Relaxed structures: amorphous Nb78Si22 oxide

A learned potential made each cell by melting and quenching, and DFT then relaxed it at 0 K.

A cell of the glass, with its volume free (Nb24O72Si6), relaxed in r2SCAN+rVV10:
102
Lattice="11.6927 0 0 0 11.6927 0 0 0 11.6927" pbc="T T T"
O 1.006 10.617 0.003
O 10.622 1.146 0.063
Nb 9.612 2.966 0.175
O 1.551 1.584 0.402
O 9.261 4.814 0.462
O 5.286 8.917 0.623
Nb 1.81 3.509 0.746
O 4.174 11.321 0.687
O 7.899 2.422 0.762
Si 9.327 6.416 0.81
Nb 0.562 0.209 1.186
O 3.019 5.037 1.356
O 7.859 6.924 1.375
O 3.477 2.652 1.545
Nb 7.06 8.833 1.475
O 0.537 4.339 1.897
O 10.502 6.606 1.925
O 10.504 11.342 2.005
O 6.395 10.768 2.059
O 6.143 4.598 2.191
Nb 4.978 0.089 2.335
O 9.825 2.613 2.315
Nb 4.268 4.161 2.372
O 5.745 1.799 2.636
Nb 7.664 2.254 2.697
O 8.501 9.477 2.723
O 1.401 11.029 2.685
O 0.797 1.863 2.893
O 6.22 7.896 3.031
Nb 11.612 5.73 3.185
O 8.193 0.626 3.331
O 4.361 6.132 3.321
Nb 6.732 6.148 3.315
O 1.673 6.131 3.433
O 1.931 8.632 3.529
Nb 9.605 10.756 3.46
Nb 11.056 2.459 3.735
Si 1.097 9.968 3.876
O 8.417 6.399 3.967
O 11.164 9.779 4.041
O 4.366 11.036 3.962
O 7.805 3.445 4.055
O 3.565 3.607 4.062
Nb 3.115 7.224 4.165
O 11.079 4.288 4.264
O 10.41 0.773 4.487
O 10.97 6.864 4.685
O 4.3 8.543 4.83
O 6.241 5.43 5.043
Si 4.794 10.034 5.209
O 6.396 10.056 5.326
O 1.638 10.514 5.315
O 8.824 10.91 5.616
Nb 9.451 6.777 5.75
Nb 3.655 2.867 5.794
O 5.545 2.855 5.78
O 2.747 6.517 5.885
O 10.819 2.513 6.033
O 8.319 8.343 6.02
O 3.336 1.109 6.074
O 1.661 3.25 6.064
Nb 7.057 4.055 6.096
Nb 9.393 1.085 6.231
O 8.735 5.099 6.203
Si 7.717 9.834 6.232
O 8.04 2.25 6.408
O 4.065 10.431 6.597
Si 0.546 2.422 6.862
Nb 2.332 11.238 6.9
O 0.894 0.844 6.952
O 3.787 4.044 7.355
O 10.33 7.009 7.405
Nb 3.159 5.757 7.553
O 6.455 4.674 7.733
O 7.366 10.24 7.757
O 9.847 0.742 7.93
O 1.613 9.813 8.111
O 4.516 6.677 8.349
O 0.302 2.994 8.375
O 1.709 5.634 8.626
O 2.696 0.279 8.901
O 8.244 6.007 9.121
O 9.149 8.809 9.145
Nb 6.254 6.091 9.155
Nb 9.705 7.052 9.273
O 6.57 8.023 9.452
Nb 7.399 9.688 9.624
O 11.653 11.437 9.62
Nb 0.599 4.32 9.687
O 11.086 5.662 9.667
Nb 1.801 10.669 9.765
Nb 10.055 0.639 9.911
O 9.359 2.52 10.08
O 8.633 11.275 10.151
O 5.796 10.544 10.314
O 5.832 5.351 10.633
O 3.279 9.691 10.56
O 2.243 4.141 10.713
O 9.748 7.256 11.212
O 11.616 3.536 11.297
Si 4.635 10.075 11.36
O 7.845 9.25 11.584

A cell of the glass, with its volume free (Nb24O72Si6), relaxed in r2SCAN+rVV10:
102
Lattice="11.4227 0 0 0 11.4227 0 0 0 11.4227" pbc="T T T"
O 11.078 5.076 0.124
Nb 4.144 9.465 0.337
O 4.381 11.381 0.491
Nb 9.495 6.079 0.557
O 0.069 9.685 0.832
Si 0.016 3.73 0.939
O 3.094 5.564 0.906
Nb 7.515 9.419 0.893
O 8.285 7.665 1.229
O 5.655 8.789 1.218
O 2.687 9.172 1.41
O 10.06 3.246 1.615
O 8.879 10.656 1.579
O 1.153 4.166 1.998
O 6.553 11.033 1.962
Si 2.055 5.499 2.131
O 1.253 6.904 2.176
Nb 0.866 8.786 2.352
O 7.32 4.257 2.463
O 9.524 5.807 2.487
O 5.128 6.383 2.816
O 10.53 8.287 2.847
O 4.365 0.744 3.137
Nb 8.914 3.582 3.132
O 8.57 1.714 3.216
O 7.729 9.088 3.157
Si 5.491 11.012 3.212
Nb 8.222 11.284 3.286
Nb 8.821 7.618 3.459
O 4.787 9.598 3.511
O 2.717 5.33 3.626
Nb 6.072 5.255 3.684
O 5.06 3.549 3.813
O 1.104 9.873 3.788
O 10.792 3.492 4.122
O 2.314 2.613 4.192
O 7.612 6.359 4.263
O 6.587 0.001 4.352
Nb 4.072 2.131 4.377
O 2.87 7.947 4.476
Si 3.968 9.114 4.809
O 9.198 10.705 4.767
O 8.293 3.97 4.922
O 0.76 0.81 5.038
Nb 2.191 6.29 5.144
O 0.452 6.869 5.116
Nb 0.621 2.811 5.188
O 9.313 8.102 5.288
O 3.192 10.459 5.315
O 5.694 5.447 5.696
Nb 1.307 10.57 5.711
O 4.947 8.384 5.854
O 1.525 4.381 6.009
O 4.461 1.78 6.126
O 11.285 9.434 6.151
Nb 7.629 4.993 6.41
O 9.548 5.681 6.436
Nb 9.309 9.821 6.494
O 11.014 2.382 6.725
O 3.248 6.301 6.744
Nb 10.661 7.069 6.708
O 6.638 3.308 6.805
O 7.117 6.885 7.005
Nb 5.269 6.997 7.129
O 9.763 0.076 7.272
O 2.116 9.473 7.363
O 0.953 0.225 7.495
O 7.751 9.751 7.532
Si 10.956 1.068 7.689
O 0.6 6.184 7.721
Nb 5.183 2.73 7.824
O 3.694 3.826 7.751
O 9.866 8.319 7.868
Nb 2.007 4.843 8.007
O 8.019 4.813 8.264
O 5.445 8.501 8.385
O 4.877 1.109 8.843
O 5.213 5.942 8.834
O 1.261 3.4 8.926
Nb 1.629 10.151 8.98
O 10.837 1.681 9.186
Nb 7.089 8.863 9.161
O 6.062 3.486 9.366
O 2.62 5.661 9.524
O 11.14 10.622 9.513
O 1.876 0.922 9.846
Nb 6.916 5.15 9.787
O 7.398 7.15 9.772
O 0.992 8.579 9.804
Si 0.789 2.159 9.882
O 3.248 10.235 9.995
Nb 3.801 0.994 10.417
Nb 10.707 9.208 10.633
O 8.736 9.45 10.627
O 6.354 9.847 10.596
O 4.068 7.802 10.703
Nb 4.048 6.003 10.766
O 10.247 7.339 10.846
O 3.699 2.642 10.95
O 8.311 4.948 11.109
O 5.682 5.355 11.322
O 0.589 2.572 11.406

A cell of the glass, with its volume free (Nb22O69Si7), relaxed in r2SCAN+rVV10:
98
Lattice="11.5224 0 0 0 11.5224 0 0 0 11.5224" pbc="T T T"
Nb 8.376 1.066 0.022
O 10.042 8.225 0.222
O 1.172 6.11 0.397
O 1.005 1.224 0.483
Nb 2.49 9.488 0.564
O 10.012 11.152 0.582
Si 1.349 2.768 0.801
O 8.452 2.876 0.904
O 3.021 7.87 1.179
Nb 10.689 9.621 1.441
O 2.841 2.91 1.477
O 5.958 4.578 1.513
O 7.736 0.529 1.726
Nb 4.015 4.387 1.717
Nb 7.827 4.418 1.676
O 0.148 3.197 1.812
O 8.503 6.53 1.754
O 0.909 8.746 1.769
O 3.301 10.632 1.799
Nb 1.4 6.867 2.131
O 11.042 6.587 2.403
O 2.949 5.664 2.474
O 9.547 8.786 2.703
Si 9.582 7.154 2.829
O 11.398 10.687 3.021
Si 7.944 1.342 3.141
O 7.03 2.701 3.148
O 9.288 4.349 3.108
O 9.508 1.697 3.289
Si 3.633 10.633 3.4
Nb 10.94 2.973 3.574
O 4.473 3.759 3.575
O 5.045 11.349 3.624
O 0.777 4.416 3.985
O 3.769 9.085 3.964
O 1.456 7.156 4.076
O 6.963 5.143 4.188
O 2.421 11.37 4.152
O 0.346 1.558 4.33
O 7.473 0.362 4.362
O 9.256 6.761 4.367
Nb 5.864 3.56 4.738
Nb 0.555 11.156 4.67
Si 5.944 0.289 4.89
Nb 8.718 5.03 4.958
Nb 2.723 8.156 5.234
O 5.493 1.769 5.347
O 10.183 3.645 5.349
Nb 1.501 5.228 5.493
O 1.427 9.41 5.462
O 3.087 6.214 5.583
O 10.517 10.37 5.639
O 7.73 3.314 5.721
O 5.701 10.79 6.118
O 5.021 4.257 6.326
O 2.18 3.827 6.448
O 0.908 0.349 6.638
O 0.155 6.048 6.577
O 9.746 1.189 6.76
O 8.973 5.356 6.83
Nb 9.101 2.849 7.017
O 3.454 8.249 7.028
Nb 9.913 10.783 7.363
O 3.255 1.743 7.588
Nb 3.845 3.575 7.631
Si 5.413 10.811 7.706
O 8.083 10.948 7.655
Nb 2.144 0.275 7.951
O 3.802 10.665 7.96
Nb 10.622 5.502 8.114
O 10.412 3.648 8.196
O 7.779 2.476 8.3
O 9.453 9.061 8.356
O 6.032 9.494 8.444
O 1.477 9.77 8.424
O 5.857 0.627 8.453
O 3.164 4.776 8.805
Nb 2.935 8.788 8.778
O 5.263 3.095 8.871
O 10.769 11.277 8.975
Si 6.422 2.002 9.061
O 0.581 5.454 9.171
Nb 7.835 9.597 9.165
O 9.654 6.414 9.504
O 1.488 0.863 9.553
O 2.449 7.264 9.701
Nb 2.11 5.357 10.414
O 7.546 8.019 10.351
O 8.024 10.893 10.441
O 3.448 9.668 10.495
O 6.869 1.744 10.605
Nb 11.466 0.343 10.683
O 9.996 1.609 10.693
O 1.414 3.63 10.949
Nb 8.796 6.887 11.106
O 8.055 5.172 11.384
O 0.685 10.16 11.374
O 3.694 5.046 11.475
